Relaxed structures: Fm-3m PbTe(110) on C2/c Y2SiO5(20-1)

4 cells of PbTe(110) on 2 of Y2SiO5(20-1), with [1-10] along [112]; the film is strained by +3.7% and −3.5% in the plane and −0.7% along its normal. The learned potential PET-MAD placed the film on the substrate, for up to three pairs of terminations. DFT then relaxed up to 6 Å on each side of the interface, with the rest of the substrate held and the rest of the film rigid, and the same atoms of each slab alone.

The interface (120 O, 40 Pb, 24 Si, 40 Te and 48 Y atoms), relaxed in r2SCAN+rVV10:
272
Lattice="3.352 8.9375 0 -13.4079 0 0 0 0 56" pbc="T T F"
O -10.277 0.918 6.517
O -3.573 0.918 6.517
O -6.355 5.807 7.069
O 0.349 5.807 7.069
Y -8.45 5.235 7.455
Y -1.746 5.235 7.455
O -8.474 7.508 7.473
O -1.77 7.508 7.473
O -9.823 3.387 7.551
O -3.119 3.387 7.551
Y -6.342 7.988 7.645
Y 0.362 7.988 7.645
Si -10.653 1.951 7.669
Si -3.949 1.951 7.669
O -4.179 8.719 7.892
O 2.525 8.719 7.892
O -12.184 2.347 8.142
O -5.48 2.347 8.142
Y -7.786 1.935 8.536
Y -1.082 1.935 8.536
O -10.226 6.132 8.487
O -3.522 6.132 8.487
Si -9.748 7.705 8.465
Si -3.044 7.705 8.465
Y -5.256 4.76 8.624
Y 1.448 4.76 8.624
O -9.981 1.187 9
O -3.277 1.187 9
O -7.466 4.146 9.005
O -0.762 4.146 9.005
O -5.898 6.858 9.621
O 0.806 6.858 9.621
O -9.216 8.215 9.908
O -2.512 8.215 9.908
O -7.316 1.834 10.57
O -0.612 1.834 10.57
Y -11.694 1.258 10.714
Y -4.99 1.258 10.714
O -11.955 3.858 10.894
O -5.251 3.858 10.894
Y -7.518 4.036 11.241
Y -0.814 4.036 11.241
Si -6.113 7.222 11.174
Si 0.591 7.222 11.174
O -9.569 4.965 11.341
O -2.865 4.965 11.341
O -6.775 8.68 11.45
O -0.071 8.68 11.45
O -10.047 2.421 11.797
O -3.344 2.421 11.797
O -7.142 6.15 11.828
O -0.438 6.15 11.828
Si -10.667 3.924 11.931
Si -3.963 3.924 11.931
Y -9.207 7.116 11.916
Y -2.503 7.116 11.916
O -4.766 7.293 12.126
O 1.938 7.293 12.126
Y -8.346 0.92 12.318
Y -1.642 0.92 12.318
O -12.759 0.375 12.526
O -6.055 0.375 12.526
O -7.686 2.968 13.191
O -0.982 2.968 13.191
O -11.038 4.363 13.439
O -4.334 4.363 13.439
O -9.407 6.956 14.103
O -2.703 6.956 14.103
Y -4.994 6.412 14.311
Y 1.71 6.412 14.311
O -8.118 0.038 14.503
O -1.414 0.038 14.503
Y -12.559 0.216 14.714
Y -5.855 0.216 14.714
Si -7.315 3.407 14.699
Si -0.611 3.407 14.699
O -10.494 1.182 14.802
O -3.79 1.182 14.802
O -6.695 4.911 14.832
O 0.009 4.911 14.832
O -6.713 7.564 15.337
O -0.009 7.564 15.337
O -6.266 2.356 15.367
O 0.438 2.356 15.367
Si -9.445 0.131 15.47
Si -2.741 0.131 15.47
Y -10.905 3.322 15.455
Y -4.201 3.322 15.455
O -8.642 3.5 15.665
O -1.938 3.5 15.665
Y -8.414 6.064 15.857
Y -1.71 6.064 15.857
O -10.705 5.519 16.066
O -4.001 5.519 16.066
O -9.074 8.112 16.73
O -2.37 8.112 16.73
O -9.074 0.57 16.978
O -2.37 0.57 16.978
O -10.705 3.162 17.643
O -4.001 3.162 17.643
Y -8.414 2.618 17.851
Y -1.71 2.618 17.851
O -8.642 5.182 18.043
O -1.938 5.182 18.043
Si -9.445 8.551 18.238
Si -2.741 8.551 18.238
Y -10.905 5.36 18.253
Y -4.201 5.36 18.253
O -6.266 6.325 18.341
O 0.438 6.325 18.341
O -6.713 1.117 18.371
O -0.009 1.117 18.371
O -6.695 3.771 18.876
O 0.009 3.771 18.876
O -10.494 7.5 18.906
O -3.79 7.5 18.906
Si -7.315 5.274 19.009
Si -0.611 5.274 19.009
Y -5.855 8.466 18.995
Y 0.849 8.466 18.995
O -8.118 8.643 19.205
O -1.414 8.643 19.205
Y -11.698 2.27 19.397
Y -4.994 2.27 19.397
O -9.407 1.725 19.605
O -2.703 1.725 19.605
O -11.038 4.318 20.27
O -4.334 4.318 20.27
O -7.686 5.713 20.517
O -0.982 5.713 20.517
O -6.055 8.306 21.182
O 0.649 8.306 21.182
Y -8.346 7.761 21.39
Y -1.642 7.761 21.39
O -11.47 1.388 21.582
O -4.766 1.388 21.582
Y -9.162 1.568 21.754
Y -2.517 1.567 21.788
O -0.436 2.509 21.829
O -7.106 2.599 21.849
Si -10.648 4.749 21.775
Si -3.954 4.765 21.778
O -10.058 6.264 21.915
O -3.343 6.271 21.871
O -6.79 0.039 22.227
O -9.57 3.721 22.422
O -2.88 3.716 22.407
O -10.048 8.901 22.448
Si -12.803 1.477 22.534
Si -6.114 1.494 22.512
Y -0.829 4.636 22.498
Y -7.516 4.692 22.545
O 1.43 4.808 22.743
O -5.246 4.856 22.803
Y 1.643 7.415 22.935
Y -5.009 7.438 22.965
O -0.613 6.83 23.122
O -7.388 6.885 23.186
O -9.095 0.522 23.71
O -2.421 0.496 23.769
O -5.816 1.859 24.06
O -12.524 1.957 24.054
O -0.687 4.531 24.747
O -3.053 7.615 24.695
O -7.328 4.568 24.781
Y -11.789 4.006 24.93
Y -5.102 3.944 25.04
O 1.388 6.442 25.129
Si -9.547 0.99 25.18
Y -0.937 6.715 25.215
Si -2.817 0.97 25.269
O -10.151 2.509 25.267
O -3.396 2.503 25.346
O -5.393 6.545 25.284
Y -7.685 6.757 25.319
O -9.752 7.74 25.665
O -7.327 8.918 25.718
Si -3.879 6.775 25.845
O -0.587 8.851 25.816
O -9.908 5.172 25.928
O -3.249 5.26 25.91
Y -6.081 0.729 26.012
Y -12.652 0.985 26.038
O -8.222 1.174 26.09
O -1.438 1.175 26.134
Si -10.75 6.566 26.187
Y -8.364 3.417 26.32
Y -1.649 3.487 26.416
O -6.16 2.889 26.685
O 0.595 3.094 26.709
O -3.606 7.724 27.129
O 2.104 6.681 27.686
Te -7.51 7.431 28.747
Pb 1.379 4.462 28.872
Te -1.502 5.474 28.851
Te -3.296 1.087 29.022
Pb 2.758 8.458 29.045
Pb -4.423 6.734 29.147
Pb -6.156 2.307 29.244
Te -9.147 3.209 29.241
Pb -10.11 0.783 31.052
Pb -2.359 3.204 31.131
Te 0.549 2.157 31.172
Pb -8.253 5.509 31.189
Pb -0.724 7.828 31.226
Te -3.7 8.829 31.239
Te -5.327 4.359 31.325
Te 2.174 6.595 31.294
Te -3.26 1.008 33.492
Pb -6.193 2.125 33.492
Te -9.126 3.242 33.492
Pb 1.349 4.359 33.492
Te -1.584 5.476 33.492
Pb -4.517 6.594 33.492
Te -7.45 7.711 33.492
Pb 3.025 8.828 33.492
Pb -9.964 1.008 35.778
Te 0.511 2.125 35.778
Pb -2.422 3.242 35.778
Te -5.355 4.359 35.778
Pb -8.288 5.476 35.778
Te 2.187 6.594 35.778
Pb -0.746 7.711 35.778
Te -3.679 8.828 35.778
Te -3.26 1.008 38.063
Pb -6.193 2.125 38.063
Te -9.126 3.242 38.063
Pb 1.349 4.359 38.063
Te -1.584 5.476 38.063
Pb -4.517 6.594 38.063
Te -7.45 7.711 38.063
Pb 3.025 8.828 38.063
Pb -9.964 1.008 40.348
Te 0.511 2.125 40.348
Pb -2.422 3.242 40.348
Te -5.355 4.359 40.348
Pb -8.288 5.476 40.348
Te 2.187 6.594 40.348
Pb -0.746 7.711 40.348
Te -3.679 8.828 40.348
Te -3.26 1.008 42.634
Pb -6.193 2.125 42.634
Te -9.126 3.242 42.634
Pb 1.349 4.359 42.634
Te -1.584 5.476 42.634
Pb -4.517 6.594 42.634
Te -7.45 7.711 42.634
Pb 3.025 8.828 42.634
Pb -9.964 1.008 44.919
Te 0.511 2.125 44.919
Pb -2.422 3.242 44.919
Te -5.355 4.359 44.919
Pb -8.288 5.476 44.919
Te 2.187 6.594 44.919
Pb -0.746 7.711 44.919
Te -3.679 8.828 44.919
Te -3.263 1.004 47.204
Te -9.129 3.239 47.204
Te -1.587 5.473 47.204
Te -7.453 7.707 47.204
Pb -6.192 2.133 47.413
Pb 1.35 4.367 47.413
Pb -4.516 6.601 47.413
Pb 3.026 8.836 47.413
Pb -9.96 1.004 49.201
Pb -2.418 3.238 49.201
Pb -8.284 5.472 49.201
Pb -0.742 7.707 49.201
Te 0.503 2.132 49.478
Te -5.363 4.366 49.478
Te 2.179 6.601 49.478
Te -3.687 8.835 49.478

The strained slab of Fm-3m PbTe(110) alone (40 Pb and 40 Te atoms), relaxed in r2SCAN+rVV10:
80
Lattice="3.352 8.9375 0 -13.4079 0 0 0 0 33.6" pbc="T T F"
Te -3.268 1.023 6.544
Te -9.134 3.257 6.544
Te -1.592 5.492 6.545
Te -7.458 7.726 6.545
Pb -6.176 2.129 6.796
Pb 1.366 4.363 6.796
Pb -4.5 6.597 6.797
Pb 3.042 8.832 6.796
Pb -9.968 1.021 8.612
Pb -2.426 3.255 8.612
Pb -8.293 5.49 8.611
Pb -0.751 7.725 8.612
Te 0.503 2.138 8.78
Te -5.363 4.373 8.78
Te 2.179 6.607 8.78
Te -3.687 8.842 8.78
Te -3.265 1.02 11.085
Pb -6.198 2.138 11.085
Te -9.131 3.255 11.085
Pb 1.344 4.372 11.085
Te -1.589 5.489 11.085
Pb -4.522 6.606 11.085
Te -7.455 7.723 11.085
Pb 3.02 8.841 11.085
Pb -9.969 1.02 13.37
Te 0.506 2.138 13.37
Pb -2.427 3.255 13.37
Te -5.36 4.372 13.37
Pb -8.293 5.489 13.37
Te 2.182 6.606 13.37
Pb -0.751 7.723 13.37
Te -3.684 8.841 13.37
Te -3.265 1.02 15.656
Pb -6.198 2.138 15.656
Te -9.131 3.255 15.656
Pb 1.344 4.372 15.656
Te -1.589 5.489 15.656
Pb -4.522 6.606 15.656
Te -7.455 7.723 15.656
Pb 3.02 8.841 15.656
Pb -9.969 1.02 17.941
Te 0.506 2.138 17.941
Pb -2.427 3.255 17.941
Te -5.36 4.372 17.941
Pb -8.293 5.489 17.941
Te 2.182 6.606 17.941
Pb -0.751 7.723 17.941
Te -3.684 8.841 17.941
Te -3.265 1.02 20.227
Pb -6.198 2.138 20.227
Te -9.131 3.255 20.227
Pb 1.344 4.372 20.227
Te -1.589 5.489 20.227
Pb -4.522 6.606 20.227
Te -7.455 7.723 20.227
Pb 3.02 8.841 20.227
Pb -9.969 1.02 22.512
Te 0.506 2.138 22.512
Pb -2.427 3.255 22.512
Te -5.36 4.372 22.512
Pb -8.293 5.489 22.512
Te 2.182 6.606 22.512
Pb -0.751 7.723 22.512
Te -3.684 8.841 22.512
Te -3.268 1.017 24.796
Te -9.134 3.251 24.796
Te -1.592 5.486 24.796
Te -7.458 7.72 24.796
Pb -6.196 2.145 25.006
Pb 1.346 4.38 25.006
Pb -4.52 6.614 25.006
Pb 3.022 8.848 25.006
Pb -9.964 1.016 26.794
Pb -2.422 3.251 26.794
Pb -8.288 5.485 26.794
Pb -0.746 7.719 26.794
Te 0.499 2.144 27.07
Te -5.367 4.379 27.07
Te 2.175 6.613 27.07
Te -3.691 8.848 27.07
